Relaxed surfaces of Sc2TeS2 (Fdd2)

Miller indices refer to the conventional cell with roughly a = 23.4 Å, b = 10.5 Å, c = 7.8 Å. A slab's termination, or an adsorbate's site, needn't be the most stable one. Unless it was free, the lattice is the bulk crystal's, which may come from another functional.

A (100) slab (8 S, 8 Sc and 4 Te atoms), relaxed in r2SCAN:
20
Lattice="6.5621 0 0 -1.8225 6.304 0 0 0 24.779" pbc="T T F"
Te 3.57 4.755 7.227
S 1.278 1.522 7.767
Sc 3.245 0.1 7.931
Sc 2.373 3.193 9.397
Sc -1.77 6.286 9.38
S 4.439 1.499 9.538
S 0.411 4.921 9.563
S 3.506 4.666 11.249
Sc 3.502 0.102 11.489
Te 1.05 1.687 11.481
Sc 2.59 3.254 13.29
Te 0.139 4.839 13.298
S 4.418 1.514 13.53
S 1.322 1.769 15.216
S 3.527 4.651 15.241
Sc 3.284 0.041 15.382
Sc -0.859 3.134 15.399
Sc 2.333 3.252 16.848
S 0.367 4.674 17.012
Te 4.482 1.603 17.552

A (010) slab (16 S, 16 Sc and 8 Te atoms), relaxed in r2SCAN:
40
Lattice="7.8869 0 0 -3.9435 11.6429 0 0 0 23.1624" pbc="T T F"
Te 6.034 3.88 6.886
Te 2.074 7.731 7.258
S 2.429 11.631 7.591
S 1.853 0.029 7.739
Sc 0.15 1.878 7.695
S 1.827 4.036 7.714
S -2.128 7.551 7.65
Sc 4.089 5.752 7.833
Sc 4.19 9.773 7.845
Sc -0.125 5.91 7.863
Sc 5.897 0.003 10.021
Te -0.016 9.591 10.027
Sc 2.119 3.927 10.19
Sc 1.996 0.033 10.273
S 3.848 1.821 10.311
S 0.313 5.834 10.311
S 3.838 5.781 10.334
Sc 2.148 7.715 10.347
S 3.811 9.831 10.265
Te -0.08 2.066 10.48
Te -2.052 7.888 12.682
Sc 4.12 1.894 12.816
S 1.866 11.602 12.828
S 2.285 0.013 12.851
S 5.783 4.009 12.897
Sc 0.024 5.854 12.889
S 1.876 7.642 12.851
Sc 0.147 9.748 12.972
Te 1.956 3.77 13.136
Sc 3.925 5.824 13.141
Sc 1.847 0.089 15.299
Sc 6.162 3.952 15.317
Sc 2.117 11.573 15.33
S -0.119 5.851 15.423
S -0.145 9.858 15.449
S -0.156 1.73 15.512
Sc -1.821 7.699 15.467
S 4.4 5.809 15.572
Te 4.046 1.909 15.904
Te 4.062 9.701 16.277

A (301) slab (32 S, 32 Sc and 16 Te atoms), relaxed in r2SCAN with the first 40 atoms held:
80
Lattice="10.4901 0 0 0 16.5987 0 0 0 23.6151" pbc="T T F"
S 2.602 6.683 10.216
S 5.265 14.982 10.216
Te 8.065 1.123 10.33
S 0 4.016 10.329
Te 10.293 9.423 10.33
S 7.868 12.316 10.329
S 2.643 1.361 10.431
Sc 2.7 3.941 10.403
Sc 7.79 3.941 10.403
S 5.225 9.661 10.431
Sc 0.077 12.241 10.403
Sc 5.168 12.241 10.403
Sc 0.093 6.537 10.484
Te 7.67 6.78 10.456
Sc 7.774 14.836 10.484
Te 0.197 15.079 10.456
Sc 5.152 1.091 10.573
S 5.245 3.708 10.633
Sc 2.716 9.39 10.573
S 2.623 12.007 10.633
S 7.847 3.872 12.982
S 0.02 12.172 12.982
S 5.245 1.206 13.095
Te 5.048 6.612 13.096
S 2.623 9.505 13.095
Te 2.82 14.911 13.096
Sc 2.545 1.131 13.169
Sc 7.945 1.131 13.169
Te 2.425 3.97 13.222
S 10.47 6.85 13.197
Sc 5.322 9.43 13.169
Sc 10.413 9.43 13.169
Te 5.442 12.269 13.222
S 7.888 15.149 13.197
Sc 5.338 3.726 13.25
Sc 7.961 6.58 13.339
Sc 2.529 12.025 13.25
Sc 10.397 14.879 13.339
S 0 0.897 13.399
S 7.868 9.196 13.399
Te 2.699 3.903 7.424
S 5.32 6.912 7.389
Te 5.169 12.202 7.424
S 2.547 15.211 7.389
S 0.05 1.154 7.451
S 7.817 9.454 7.451
Te 5.34 1.192 7.571
Te 2.527 9.492 7.571
Sc 7.888 6.812 7.711
Sc 10.469 15.111 7.711
S 7.877 4.25 7.839
S 0.011 6.449 7.804
Sc 2.745 6.758 7.773
S 10.48 12.549 7.839
S 7.856 14.748 7.804
Sc 5.122 15.058 7.773
Sc 2.474 1.009 7.908
Sc 10.304 3.809 7.881
Sc 5.393 9.309 7.908
Sc 8.054 12.108 7.881
Sc 0.212 6.492 15.715
Sc 7.655 14.792 15.715
S 2.599 1.036 15.773
S 5.233 4.076 15.81
Sc 5.127 6.57 15.844
S 5.268 9.336 15.773
S 2.635 12.375 15.81
Sc 2.74 14.869 15.844
Sc 0.031 0.989 15.853
S 7.851 6.724 15.89
Sc 7.836 9.288 15.853
S 0.016 15.024 15.89
Sc 2.773 3.785 15.997
Sc 5.095 12.084 15.997
Te 7.683 0.986 16.117
Te 0.185 9.286 16.117
S 2.67 6.298 16.297
S 5.198 14.597 16.297
Te 0.035 3.779 16.782
Te 7.833 12.078 16.782
